Relaxed structures from a DFT study of these cases:
- the Al-B pair (Al on Cu's site and interstitial B) in Cu (Fm-3m); 108-site supercell
- Al on Cu's site in Cu (Fm-3m); 108-site supercell
- interstitial B in Cu (Fm-3m); 108-site supercell

They can include metastable forms, forms that only their symmetry keeps from distorting, and reference structures, such as a clean host or a free molecule. Many lattices were held, and may come from another functional. Learned potentials proposed many of the starting structures, and made any amorphous part.

A supercell with B in place of Cu (1 B and 107 Cu atoms), relaxed in r2SCAN:
108
Lattice="0 0 10.7158 10.7158 0 0 0 10.7158 0" pbc="T T T"
Cu 0.016 0.003 -0.001
Cu 5.402 1.744 0
Cu 8.885 1.747 -0.001
Cu 1.787 1.792 0
Cu 3.585 3.559 0
Cu 7.142 3.59 0
Cu 10.701 3.558 0
Cu 1.784 5.358 0
Cu 5.352 5.36 0
Cu 8.936 5.357 0
Cu 3.587 7.158 0.001
Cu 10.7 7.158 -0.001
Cu 1.785 8.924 0
Cu 5.413 8.97 0.002
Cu 3.558 10.713 0
B 7.131 10.679 0.016
Cu 8.887 0.005 1.741
Cu 7.14 1.745 1.741
Cu 7.154 8.974 1.744
Cu 5.405 10.712 1.74
Cu 1.786 -0.001 1.791
Cu 3.585 1.778 1.778
Cu 10.703 1.78 1.78
Cu 1.786 3.568 1.783
Cu 5.363 3.561 1.779
Cu 8.922 3.559 1.78
Cu 3.575 5.36 1.782
Cu 7.145 5.358 1.793
Cu 10.712 5.356 1.783
Cu 1.784 7.147 1.782
Cu 5.369 7.156 1.78
Cu 8.926 7.155 1.78
Cu 3.586 8.935 1.778
Cu 10.702 8.938 1.779
Cu 7.144 0.001 3.588
Cu 10.702 0 3.558
Cu 1.787 1.781 3.568
Cu 5.363 1.778 3.558
Cu 8.922 1.78 3.559
Cu 3.574 3.569 3.569
Cu 7.142 3.558 3.558
Cu 10.713 3.568 3.57
Cu 1.786 5.358 3.57
Cu 5.361 5.358 3.568
Cu 8.927 5.356 3.57
Cu 3.575 7.147 3.568
Cu 10.713 7.146 3.57
Cu 7.146 7.157 3.559
Cu 1.785 8.933 3.567
Cu 5.367 8.935 3.558
Cu 8.925 8.937 3.56
Cu 3.586 10.714 3.556
Cu 5.351 -0.001 5.357
Cu 8.935 0.001 5.358
Cu 3.575 1.781 5.357
Cu 7.142 1.792 5.357
Cu 10.713 1.781 5.359
Cu 1.787 3.568 5.359
Cu 5.359 3.568 5.358
Cu 8.926 3.567 5.359
Cu 3.574 5.359 5.358
Cu 7.143 5.356 5.358
Cu 10.713 5.356 5.359
Cu 1.786 7.147 5.359
Cu 5.362 7.147 5.357
Cu 8.926 7.146 5.359
Cu 3.576 8.933 5.357
Cu 7.145 8.924 5.357
Cu 10.712 8.934 5.359
Cu 1.786 10.715 5.358
Cu 7.143 0.003 7.127
Cu 1.786 1.781 7.148
Cu 3.574 3.569 7.147
Cu 10.713 3.568 7.147
Cu 1.785 5.358 7.148
Cu 5.36 5.358 7.147
Cu 8.925 5.356 7.147
Cu 3.574 7.147 7.147
Cu 10.712 7.146 7.147
Cu 1.786 8.933 7.149
Cu 10.701 0 7.159
Cu 5.363 1.778 7.157
Cu 8.921 1.78 7.157
Cu 7.141 3.557 7.158
Cu 7.144 7.158 7.157
Cu 5.365 8.936 7.156
Cu 8.922 8.938 7.157
Cu 3.586 10.714 7.159
Cu 1.786 -0.001 8.924
Cu 3.585 1.778 8.937
Cu 10.703 1.78 8.937
Cu 1.786 3.568 8.934
Cu 5.362 3.56 8.937
Cu 8.922 3.559 8.936
Cu 3.574 5.359 8.934
Cu 7.143 5.358 8.922
Cu 10.711 5.357 8.933
Cu 1.784 7.147 8.935
Cu 5.366 7.157 8.936
Cu 8.923 7.156 8.935
Cu 3.587 8.935 8.939
Cu 10.702 8.937 8.936
Cu 8.885 0.006 8.975
Cu 7.14 1.746 8.975
Cu 7.146 8.977 8.97
Cu 5.403 10.714 8.975
Cu 7.149 7.126 10.715
Cu 8.89 8.977 10.712

A supercell with interstitial B (1 B and 108 Cu atoms), relaxed in r2SCAN:
109
Lattice="0 0 10.7158 10.7158 0 0 0 10.7158 0" pbc="T T T"
Cu 0 1.629 1.786
Cu 3.602 1.758 1.786
Cu 7.113 1.758 1.786
B 0 3.572 1.786
Cu 1.943 3.572 1.786
Cu 5.358 3.572 1.786
Cu 8.773 3.572 1.786
Cu 3.602 5.385 1.786
Cu 7.113 5.385 1.786
Cu 0 5.515 1.786
Cu 1.814 7.174 1.786
Cu 5.358 7.159 1.786
Cu 8.902 7.174 1.786
Cu 0 8.93 1.786
Cu 3.587 8.93 1.786
Cu 7.129 8.93 1.786
Cu 1.814 10.685 1.786
Cu 5.358 10.701 1.786
Cu 8.902 10.685 1.786
Cu 1.797 1.775 3.583
Cu 5.358 1.773 3.585
Cu 8.919 1.775 3.583
Cu 3.602 3.572 3.6
Cu 7.113 3.572 3.6
Cu 1.797 5.369 3.583
Cu 5.358 5.371 3.585
Cu 8.919 5.369 3.583
Cu 3.578 7.15 3.579
Cu 7.138 7.15 3.579
Cu 0 7.174 3.6
Cu 1.799 8.93 3.585
Cu 5.358 8.93 3.582
Cu 8.916 8.93 3.585
Cu 0 10.685 3.6
Cu 3.578 10.71 3.579
Cu 7.138 10.71 3.579
Cu 0 3.572 3.729
Cu 0 1.758 5.388
Cu 3.578 1.779 5.364
Cu 7.138 1.779 5.364
Cu 1.814 3.572 5.388
Cu 5.358 3.572 5.373
Cu 8.902 3.572 5.388
Cu 0 5.385 5.388
Cu 3.578 5.365 5.364
Cu 7.138 5.365 5.364
Cu 1.793 7.15 5.364
Cu 8.923 7.15 5.364
Cu 5.358 7.15 5.364
Cu 0 8.93 5.373
Cu 3.578 8.93 5.364
Cu 7.138 8.93 5.364
Cu 1.793 10.71 5.364
Cu 5.358 10.709 5.364
Cu 8.923 10.71 5.364
Cu 1.799 1.773 7.144
Cu 5.358 1.776 7.144
Cu 8.916 1.773 7.144
Cu 0 3.572 7.144
Cu 3.587 3.572 7.144
Cu 7.129 3.572 7.144
Cu 1.799 5.371 7.144
Cu 5.358 5.368 7.144
Cu 8.916 5.371 7.144
Cu 0 7.159 7.144
Cu 3.578 7.15 7.144
Cu 7.138 7.15 7.144
Cu 1.796 8.93 7.144
Cu 5.358 8.93 7.144
Cu 8.92 8.93 7.144
Cu 0 10.701 7.144
Cu 3.578 10.709 7.144
Cu 7.138 10.709 7.144
Cu 0 1.758 8.899
Cu 3.578 1.779 8.924
Cu 7.138 1.779 8.924
Cu 1.814 3.572 8.899
Cu 5.358 3.572 8.915
Cu 8.902 3.572 8.899
Cu 0 5.385 8.899
Cu 3.578 5.365 8.924
Cu 7.138 5.365 8.924
Cu 1.793 7.15 8.924
Cu 8.923 7.15 8.924
Cu 5.358 7.15 8.924
Cu 0 8.93 8.915
Cu 3.578 8.93 8.924
Cu 7.138 8.93 8.924
Cu 1.793 10.71 8.924
Cu 5.358 10.709 8.924
Cu 8.923 10.71 8.924
Cu 0 3.572 10.559
Cu 1.797 1.775 10.705
Cu 5.358 1.773 10.702
Cu 8.919 1.775 10.705
Cu 3.602 3.572 10.688
Cu 7.113 3.572 10.688
Cu 1.797 5.369 10.705
Cu 5.358 5.371 10.702
Cu 8.919 5.369 10.705
Cu 3.578 7.15 10.709
Cu 7.138 7.15 10.709
Cu 0 7.174 10.688
Cu 1.799 8.93 10.702
Cu 5.358 8.93 10.706
Cu 8.916 8.93 10.702
Cu 0 10.685 10.688
Cu 3.578 10.71 10.709
Cu 7.138 10.71 10.709

A supercell with interstitial B (1 B and 108 Cu atoms), relaxed in r2SCAN:
109
Lattice="0 0 10.7158 10.7158 0 0 0 10.7158 0" pbc="T T T"
Cu 1.792 1.785 -0.001
Cu 7.138 3.573 -0.001
Cu 8.929 5.364 -0.001
Cu 0.001 10.71 -0.001
B 9.823 2.679 0.893
Cu 3.571 1.78 1.792
Cu 7.138 1.785 1.787
Cu 1.792 3.573 1.787
Cu 5.359 3.577 1.792
Cu 0.001 5.364 1.787
Cu 3.578 5.364 1.792
Cu 7.07 5.432 1.802
Cu 1.792 7.15 1.792
Cu 8.924 7.143 1.792
Cu 5.34 7.162 1.791
Cu 0.006 8.931 1.792
Cu 3.59 8.912 1.791
Cu 7.138 8.924 1.792
Cu 1.86 10.642 1.802
Cu 5.352 10.71 1.792
Cu 8.929 10.71 1.787
Cu 0.189 1.597 1.975
Cu 8.741 3.761 1.975
Cu 7.144 0 3.572
Cu 1.86 1.77 3.646
Cu 5.352 1.779 3.578
Cu 8.929 1.785 3.578
Cu 0.001 3.573 3.578
Cu 3.578 3.578 3.578
Cu 7.07 3.588 3.646
Cu 1.786 5.358 3.572
Cu 5.338 5.375 3.589
Cu 8.914 5.432 3.646
Cu 0.007 7.15 3.578
Cu 3.572 7.144 3.581
Cu 7.127 7.164 3.589
Cu 1.803 8.909 3.589
Cu 5.357 8.929 3.581
Cu 8.923 8.924 3.578
Cu 0.016 10.642 3.646
Cu 3.592 10.698 3.589
Cu 0.006 1.78 5.357
Cu 3.59 1.781 5.376
Cu 7.138 1.779 5.364
Cu 1.792 3.578 5.364
Cu 5.34 3.577 5.376
Cu 8.924 3.577 5.357
Cu 0.007 5.364 5.364
Cu 3.572 5.367 5.358
Cu 7.127 5.375 5.378
Cu 1.795 7.144 5.358
Cu 5.352 7.15 5.364
Cu 8.924 7.162 5.376
Cu 0.005 8.912 5.376
Cu 3.578 8.924 5.364
Cu 7.135 8.929 5.358
Cu 1.803 10.698 5.378
Cu 5.357 10.707 5.358
Cu 8.923 10.71 5.364
Cu 1.792 1.779 7.138
Cu 5.34 1.781 7.126
Cu 8.924 1.78 7.145
Cu 0.006 3.577 7.145
Cu 3.59 3.577 7.126
Cu 7.138 3.578 7.138
Cu 1.803 5.375 7.124
Cu 5.357 5.367 7.143
Cu 8.923 5.364 7.138
Cu 3.578 7.15 7.138
Cu 7.135 7.144 7.143
Cu 0.005 7.162 7.126
Cu 1.795 8.929 7.143
Cu 5.352 8.924 7.138
Cu 8.924 8.912 7.126
Cu 0.007 10.71 7.138
Cu 3.572 10.707 7.143
Cu 7.127 10.698 7.124
Cu 1.786 0 8.93
Cu 0.001 1.785 8.924
Cu 3.578 1.779 8.924
Cu 7.07 1.77 8.856
Cu 1.86 3.588 8.856
Cu 5.352 3.578 8.924
Cu 8.929 3.573 8.924
Cu 0.016 5.432 8.856
Cu 3.592 5.375 8.913
Cu 7.144 5.358 8.93
Cu 5.357 7.144 8.921
Cu 8.923 7.15 8.924
Cu 1.803 7.164 8.913
Cu 0.007 8.924 8.924
Cu 3.572 8.929 8.921
Cu 7.127 8.909 8.913
Cu 8.914 10.642 8.856
Cu 5.338 10.698 8.913
Cu 8.741 1.597 10.527
Cu 0.189 3.761 10.527
Cu 5.359 1.78 10.71
Cu 3.571 3.577 10.71
Cu 1.86 5.432 10.7
Cu 5.352 5.364 10.709
Cu 0.006 7.143 10.71
Cu 7.138 7.15 10.709
Cu 3.59 7.162 10.71
Cu 1.792 8.924 10.709
Cu 5.34 8.912 10.71
Cu 8.924 8.931 10.71
Cu 7.07 10.642 10.7
Cu 3.578 10.71 10.709

A supercell with Al in place of Cu and interstitial B (1 Al, 1 B and 107 Cu atoms), relaxed in r2SCAN:
109
Lattice="0 0 10.7158 10.7158 0 0 0 10.7158 0" pbc="T T T"
Cu 1.786 0 1.787
Cu 5.21 0 1.753
Cu 9.078 0 1.753
Cu 0.028 1.813 1.785
Cu 3.544 1.813 1.785
Cu 7.144 1.934 1.753
Cu 1.786 3.587 1.791
Cu 5.331 3.6 1.785
Cu 8.957 3.6 1.785
Cu 0.015 5.358 1.791
Cu 3.557 5.358 1.791
Cu 7.144 5.358 1.787
Cu 1.786 7.129 1.791
Cu 5.331 7.116 1.785
Cu 8.957 7.116 1.785
Cu 7.144 8.782 1.753
Cu 0.028 8.903 1.785
Cu 3.544 8.903 1.785
B 7.144 0 2.011
Cu 0.025 0 3.593
Cu 3.547 0 3.593
Cu 1.786 1.798 3.58
Cu 5.366 1.778 3.58
Cu 8.922 1.778 3.58
Cu 0 3.572 3.576
Cu 3.572 3.572 3.576
Cu 7.144 3.597 3.593
Cu 1.786 5.358 3.579
Cu 5.346 5.358 3.58
Cu 8.942 5.358 3.58
Cu 0 7.144 3.576
Cu 3.572 7.144 3.576
Cu 7.144 7.119 3.593
Cu 1.786 8.918 3.58
Cu 5.366 8.938 3.58
Cu 8.922 8.938 3.58
Cu 7.144 0 3.9
Cu 1.786 0 5.366
Cu 5.297 0 5.43
Cu 8.991 0 5.43
Cu 0.009 1.796 5.358
Cu 3.563 1.796 5.358
Cu 7.144 1.847 5.43
Cu 1.786 3.58 5.353
Cu 5.348 3.581 5.358
Cu 8.94 3.581 5.358
Cu 0.008 5.358 5.353
Cu 3.564 5.358 5.353
Cu 7.144 5.358 5.366
Cu 1.786 7.136 5.353
Cu 5.348 7.135 5.358
Cu 8.94 7.135 5.358
Cu 0.009 8.92 5.358
Cu 3.563 8.92 5.358
Cu 7.144 8.869 5.43
Cu 7.144 0 7.134
Cu 1.786 1.802 7.135
Cu 0.013 3.585 7.134
Cu 3.559 3.585 7.134
Cu 1.786 5.358 7.131
Cu 5.342 5.358 7.135
Cu 8.946 5.358 7.135
Cu 0.013 7.131 7.134
Cu 3.559 7.131 7.134
Cu 1.786 8.914 7.135
Cu 0.03 0 7.151
Cu 3.542 0 7.151
Cu 5.334 1.81 7.151
Cu 8.954 1.81 7.151
Cu 7.144 3.602 7.151
Cu 7.144 7.114 7.151
Cu 5.334 8.906 7.151
Cu 8.954 8.906 7.151
Cu 1.786 0 8.913
Cu 5.322 0 8.9
Cu 8.966 0 8.9
Cu 0.017 1.803 8.918
Cu 3.555 1.803 8.918
Cu 7.144 1.822 8.9
Cu 1.786 3.586 8.917
Cu 5.341 3.589 8.918
Cu 8.947 3.589 8.918
Cu 0.014 5.358 8.917
Cu 3.558 5.358 8.917
Cu 7.144 5.358 8.913
Cu 1.786 7.13 8.917
Cu 5.341 7.126 8.918
Cu 8.947 7.126 8.918
Cu 0.017 8.913 8.918
Cu 3.555 8.913 8.918
Cu 7.144 8.893 8.9
Al 7.144 0 10.577
Cu 0.044 0 10.683
Cu 3.528 0 10.683
Cu 1.786 1.807 10.703
Cu 5.329 1.815 10.69
Cu 8.959 1.815 10.69
Cu 0.016 3.588 10.709
Cu 3.556 3.588 10.709
Cu 7.144 3.616 10.683
Cu 1.786 5.358 10.709
Cu 5.337 5.358 10.703
Cu 8.951 5.358 10.703
Cu 0.016 7.127 10.709
Cu 3.556 7.127 10.709
Cu 7.144 7.1 10.683
Cu 1.786 8.908 10.703
Cu 5.329 8.9 10.69
Cu 8.959 8.9 10.69

A supercell with Al in place of Cu and interstitial B (1 Al, 1 B and 107 Cu atoms), relaxed in r2SCAN:
109
Lattice="0 0 10.7158 10.7158 0 0 0 10.7158 0" pbc="T T T"
Cu 1.823 0.03 1.79
Cu 5.321 0.026 1.797
Cu 8.94 0.147 1.796
Cu 0.03 1.818 1.789
Cu 3.571 1.805 1.792
Cu 7.118 1.823 1.797
Cu 1.801 3.574 1.789
Cu 5.339 3.573 1.792
Cu 8.934 3.575 1.79
Cu 0.03 5.326 1.787
Cu 3.57 5.343 1.789
Cu 7.113 5.321 1.79
Cu 8.926 6.972 1.782
Cu 1.818 7.114 1.787
Cu 5.326 7.113 1.789
Cu 0.171 8.934 1.782
Cu 3.569 8.926 1.79
Cu 6.997 8.92 1.796
B 8.952 8.907 1.808
Cu 0.015 0.01 3.587
Cu 3.569 0.014 3.591
Cu 7.132 0.012 3.595
Cu 1.791 1.794 3.582
Cu 5.348 1.796 3.586
Cu 8.933 1.818 3.602
Cu 0.015 3.574 3.587
Cu 3.568 3.576 3.585
Cu 7.13 3.575 3.591
Cu 8.931 5.326 3.602
Cu 1.789 5.355 3.579
Cu 5.35 5.352 3.582
Cu 0.004 7.139 3.576
Cu 3.57 7.128 3.587
Cu 7.134 7.129 3.587
Cu 1.818 8.929 3.602
Cu 5.326 8.926 3.602
Cu 8.926 8.934 3.743
Cu 1.792 0.007 5.364
Cu 5.346 0.008 5.367
Cu 8.933 0.03 5.395
Cu 0.01 1.794 5.363
Cu 3.567 1.796 5.364
Cu 7.136 1.798 5.367
Cu 1.79 3.577 5.362
Cu 5.348 3.577 5.364
Cu 8.933 3.574 5.373
Cu 0.007 5.355 5.361
Cu 3.567 5.353 5.362
Cu 7.137 5.351 5.364
Cu 1.789 7.137 5.361
Cu 5.35 7.133 5.363
Cu 8.931 7.114 5.39
Cu 0.03 8.929 5.39
Cu 3.57 8.926 5.373
Cu 7.113 8.926 5.395
Cu 0.019 0.014 7.141
Cu 3.565 0.01 7.137
Cu 7.129 0.015 7.139
Cu 1.792 1.796 7.139
Cu 5.345 1.799 7.139
Cu 8.936 1.805 7.143
Cu 0.014 3.576 7.14
Cu 3.566 3.578 7.138
Cu 7.134 3.579 7.137
Cu 8.933 5.343 7.142
Cu 1.79 5.353 7.139
Cu 5.348 5.352 7.139
Cu 0.015 7.128 7.142
Cu 3.568 7.13 7.14
Cu 7.13 7.125 7.141
Cu 1.801 8.926 7.142
Cu 5.339 8.924 7.143
Cu 8.934 8.926 7.141
Cu 1.795 0.008 8.918
Cu 5.336 0.01 8.908
Cu 8.941 0.026 8.893
Cu 0.014 1.796 8.92
Cu 3.567 1.799 8.916
Cu 7.134 1.808 8.908
Cu 1.792 3.577 8.919
Cu 5.345 3.577 8.916
Cu 8.936 3.573 8.911
Cu 7.136 5.348 8.918
Cu 0.01 5.352 8.922
Cu 3.567 5.352 8.919
Cu 1.791 7.133 8.922
Cu 5.348 7.13 8.92
Cu 8.933 7.113 8.898
Cu 0.03 8.926 8.898
Cu 3.571 8.924 8.911
Cu 7.118 8.919 8.893
Cu 8.94 8.92 10.569
Cu 0.023 0.012 10.704
Cu 3.567 0.015 10.701
Al 7.124 0.02 10.695
Cu 1.795 1.798 10.708
Cu 5.336 1.808 10.706
Cu 8.941 1.823 10.69
Cu 0.019 3.575 10.702
Cu 3.565 3.579 10.706
Cu 7.129 3.577 10.701
Cu 5.346 5.348 10.708
Cu 8.933 5.321 10.685
Cu 1.792 5.351 10.709
Cu 0.015 7.129 10.706
Cu 3.569 7.125 10.702
Cu 7.132 7.121 10.704
Cu 1.823 8.926 10.685
Cu 5.321 8.919 10.69

A supercell with Al in place of Cu and interstitial B (1 Al, 1 B and 107 Cu atoms), relaxed in r2SCAN:
109
Lattice="0 0 10.7158 10.7158 0 0 0 10.7158 0" pbc="T T T"
Al 7.173 0 0.035
Cu 10.688 0 0.03
Cu 1.775 1.802 0.01
Cu 5.359 1.805 0.013
Cu 8.944 1.811 0.016
Cu 0.001 3.585 0.007
Cu 3.57 3.606 0.027
Cu 7.152 3.584 0.009
Cu 1.776 5.358 0.012
Cu 5.369 5.358 0.015
Cu 8.935 5.358 0.01
Cu 0.001 7.131 0.007
Cu 3.57 7.11 0.027
Cu 7.152 7.132 0.009
Cu 1.775 8.914 0.01
Cu 5.359 8.911 0.013
Cu 8.944 8.905 0.016
Cu 3.566 0 0.155
Cu 1.758 0 1.82
Cu 5.374 0 1.834
Cu 8.942 0 1.814
Cu 0 1.8 1.798
Cu 3.57 1.816 1.82
Cu 7.15 1.807 1.806
Cu 1.781 3.581 1.793
Cu 5.362 3.582 1.797
Cu 8.936 3.583 1.798
Cu 3.57 5.358 1.803
Cu 7.152 5.358 1.798
Cu 10.714 5.358 1.794
Cu 1.781 7.135 1.793
Cu 5.362 7.134 1.797
Cu 8.936 7.133 1.798
Cu 0 8.916 1.798
Cu 3.57 8.9 1.82
Cu 7.15 8.909 1.806
Cu 3.566 0 3.579
Cu 7.159 0 3.58
Cu 10.707 0 3.577
Cu 1.773 1.802 3.575
Cu 5.367 1.806 3.579
Cu 8.934 1.801 3.576
Cu 3.568 3.59 3.574
Cu 7.151 3.585 3.578
Cu 10.712 3.582 3.575
Cu 1.775 5.358 3.573
Cu 5.365 5.358 3.574
Cu 8.933 5.358 3.576
Cu 3.568 7.126 3.574
Cu 7.151 7.131 3.578
Cu 10.712 7.134 3.575
Cu 1.773 8.913 3.575
Cu 5.367 8.91 3.579
Cu 8.934 8.915 3.576
Cu 1.758 0 5.329
Cu 5.382 0 5.326
Cu 8.934 0 5.342
Cu 3.569 1.816 5.328
Cu 3.568 5.358 5.342
Cu 3.569 8.9 5.328
Cu 7.151 1.8 5.352
Cu 10.712 1.796 5.351
Cu 1.777 3.58 5.352
Cu 5.362 3.583 5.352
Cu 8.932 3.582 5.352
Cu 7.15 5.358 5.352
Cu 10.71 5.358 5.351
Cu 1.777 7.136 5.352
Cu 5.362 7.132 5.352
Cu 8.932 7.134 5.352
Cu 7.151 8.916 5.352
Cu 10.712 8.92 5.351
Cu 3.572 0 6.985
Cu 7.177 0 7.107
Cu 10.687 0 7.11
Cu 1.775 1.798 7.132
Cu 5.367 1.806 7.127
Cu 8.933 1.804 7.127
Cu 3.569 3.605 7.114
Cu 7.15 3.583 7.133
Cu 10.712 3.581 7.133
Cu 1.771 5.358 7.127
Cu 5.37 5.358 7.128
Cu 8.931 5.358 7.131
Cu 3.569 7.111 7.114
Cu 7.15 7.133 7.133
Cu 10.712 7.135 7.133
Cu 1.775 8.918 7.132
Cu 5.367 8.91 7.127
Cu 8.933 8.911 7.127
Cu 1.614 0 8.928
B 3.55 0 8.925
Cu 5.498 0 8.901
Cu 8.945 0 8.919
Cu 7.174 1.818 8.921
Cu 10.685 1.82 8.925
Cu 3.575 1.944 8.927
Cu 1.76 3.604 8.926
Cu 5.384 3.607 8.927
Cu 8.933 3.59 8.927
Cu 3.57 5.358 8.926
Cu 7.16 5.358 8.927
Cu 10.705 5.358 8.927
Cu 1.76 7.112 8.926
Cu 5.384 7.109 8.927
Cu 8.933 7.126 8.927
Cu 3.575 8.772 8.927
Cu 7.174 8.898 8.921
Cu 10.685 8.896 8.925
